Relaxed crystal structures

InO (I4/mmm), relaxed in r2SCAN+rVV10:
{"group": "I4/mmm", "cell": {"a": 3.898, "c": 9.487}, "sites": [["In", "4e", 0, 0, 0.1453], ["O", "4d", 0, 0.5, 0.25]]}

In3BO3 (P63/m), relaxed in r2SCAN+rVV10:
{"group": "P6_3/m", "cell": {"a": 8.597, "c": 3.415}, "sites": [["In", "6h", 0.3181, 0.2892, 0.25], ["B", "2c", "1/3", "2/3", 0.25], ["O", "6h", 0.4405, 0.5893, 0.25]]}

CsInO2 (Pbca), relaxed in r2SCAN+rVV10:
{"group": "Pbca", "cell": {"a": 6.069, "b": 12.21, "c": 17.823}, "sites": [["Cs", "8c", 0.7528, 0.0151, 0.0632], ["Cs", "8c", 0.8108, 0.2627, 0.1856], ["In", "8c", 0.2548, 0.0066, 0.1883], ["In", "8c", 0.2974, 0.2611, 0.0636], ["O", "8c", 0.6077, 0.2944, 0.0234], ["O", "8c", 0.1655, 0.4081, 0.0988], ["O", "8c", 0.3215, 0.1653, 0.1576], ["O", "8c", 0.4327, 0.9745, 0.2839]]}

InBO2 (P41), relaxed in r2SCAN:
{"group": "P4_1", "cell": {"a": 7.297, "c": 9.144}, "sites": [["In", "4a", 0.5105, 0.2485, 0.4826], ["In", "4a", 0.7886, 0.269, 0.068], ["B", "4a", 0.1061, -0.0399, 0.0884], ["B", "4a", 0.3644, 0.0343, 0.2561], ["O", "4a", 0.9919, 0.0689, 0.1868], ["O", "4a", 0.2372, 0.0729, 0.3644], ["O", "4a", 0.3043, -0.0049, 0.1167], ["O", "4a", 0.5436, 0.0436, 0.2934]]}

CsTlIn2O4 (I-4), relaxed in r2SCAN+rVV10:
{"group": "I-4", "cell": {"a": 6.161, "c": 8.173}, "sites": [["In", "2a", 0, 0, 0], ["In", "2c", 0, 0.5, 0.25], ["Cs", "2b", 0, 0, 0.5], ["Tl", "2d", 0, 0.5, 0.75], ["O", "8g", 0.1458, 0.2387, 0.137]]}

Cs2In2O3 (R32), relaxed in r2SCAN+rVV10:
{"group": "R32", "cell": {"a": 6.231, "c": 13.569}, "sites": [["In", "6c", 0, 0, 0.105], ["Cs", "6c", 0, 0, 0.3673], ["O", "9e", 0.3951, 0, 0.5]]}

Rb2In2O3 (R32), relaxed in r2SCAN+rVV10:
{"group": "R32", "cell": {"a": 6.063, "c": 13.262}, "sites": [["In", "6c", 0, 0, 0.1056], ["Rb", "6c", 0, 0, 0.3679], ["O", "9e", 0.3699, 0, 0.5]]}

CsInO (P3121), relaxed in r2SCAN+rVV10:
{"group": "P3_121", "cell": {"a": 6.422, "c": 7.663}, "sites": [["In", "3a", 0.2988, 0, "1/3"], ["Cs", "3b", 0.3342, 0, "5/6"], ["O", "3b", 0.834, 0, "5/6"]]}

CsInO (Fmmm), relaxed in r2SCAN:
{"group": "Fmmm", "cell": {"a": 5.75, "b": 9.356, "c": 13.552}, "sites": [["Cs", "8i", 0, 0, 0.1652], ["In", "8h", 0, 0.3313, 0], ["O", "8i", 0, 0, 0.3934]]}

Cs4In4O7 (C2), relaxed in r2SCAN+rVV10:
{"group": "C2", "cell": {"a": 10.561, "b": 6.331, "c": 10.156, "beta": 108.72}, "sites": [["In", "4c", 0.049, 0.0023, 0.1501], ["In", "4c", 0.4287, 0, 0.3016], ["Cs", "4c", 0.1838, -0.0086, 0.5395], ["Cs", "4c", 0.3157, 0.0065, 0.9225], ["O", "2b", 0, 0.6141, 0.5], ["O", "4c", 0.238, 0.8793, 0.2542], ["O", "4c", 0.9266, 0.7639, 0.1838], ["O", "4c", 0.0528, 0.2631, 0.2766]]}

CsInO2 (P41212), relaxed in r2SCAN+rVV10:
{"group": "P4_12_12", "cell": {"a": 6.04, "c": 9.203}, "sites": [["In", "4a", 0.2845, 0.2845, 0], ["Cs", "4a", 0.7399, 0.7399, 0], ["O", "8b", 0.2447, 0.1126, 0.189]]}

CsInO2 (Pna21), relaxed in r2SCAN+rVV10:
{"group": "Pna2_1", "cell": {"a": 6.079, "b": 9.123, "c": 6.024}, "sites": [["In", "4a", 0.0296, 0.1245, 0], ["Cs", "4a", 0.4956, 0.1242, 0.4848], ["O", "4a", 0.0158, 0.0681, 0.3315], ["O", "4a", 0.3477, 0.1916, 0.9392]]}

CsInO2 (Pnma), relaxed in r2SCAN:
{"group": "Pnma", "cell": {"a": 6.419, "b": 3.545, "c": 14.798}, "sites": [["In", "4c", 0.7774, 0.25, 0.322], ["Cs", "4c", 0.2644, 0.75, 0.4225], ["O", "4c", 0.7402, 0.75, 0.3976], ["O", "4c", 0.0862, 0.25, 0.2875]]}

Cs2In2O3 (P21/c), relaxed in r2SCAN:
{"group": "P2_1/n", "cell": {"a": 6.028, "b": 14.639, "c": 7.023, "beta": 90.23}, "sites": [["In", "4e", 0.7313, 0.3068, 0.1243], ["In", "4e", 0.8135, 0.3075, 0.6245], ["Cs", "4e", 0.2585, 0.4323, 0.3745], ["Cs", "4e", 0.2497, 0.4337, 0.8789], ["O", "4e", 0.7456, 0.3905, 0.3801], ["O", "4e", 0.7401, 0.3911, 0.8676], ["O", "4e", 0.0683, 0.2884, 0.1217]]}

Cs2In2O3 (P213), relaxed in r2SCAN+rVV10:
{"group": "P2_13", "cell": {"a": 8.578}, "sites": [["In", "4a", 0.5435, 0.5435, 0.5435], ["In", "4a", 0.7379, 0.7379, 0.7379], ["Cs", "4a", 0.2973, 0.2973, 0.2973], ["Cs", "4a", 0.9987, 0.9987, 0.9987], ["O", "12b", 0.4342, 0.6601, 0.3617]]}

CsRbIn2O3 (P213), relaxed in r2SCAN:
{"group": "P2_13", "cell": {"a": 8.517}, "sites": [["In", "4a", 0.5471, 0.5471, 0.5471], ["In", "4a", 0.7439, 0.7439, 0.7439], ["Rb", "4a", 0.3155, 0.3155, 0.3155], ["Cs", "4a", 0.997, 0.997, 0.997], ["O", "12b", 0.448, 0.6591, 0.3528]]}

Cs2In2O3 (Pnc2), relaxed in r2SCAN+rVV10:
{"group": "Pnc2", "cell": {"a": 5.821, "b": 8.631, "c": 6.109}, "sites": [["Cs", "4c", 0.2167, 0.1354, 0], ["In", "4c", 0.3076, 0.6076, 0.0001], ["O", "2a", 0, 0, 0.424], ["O", "4c", 0.2844, 0.686, 0.3242]]}
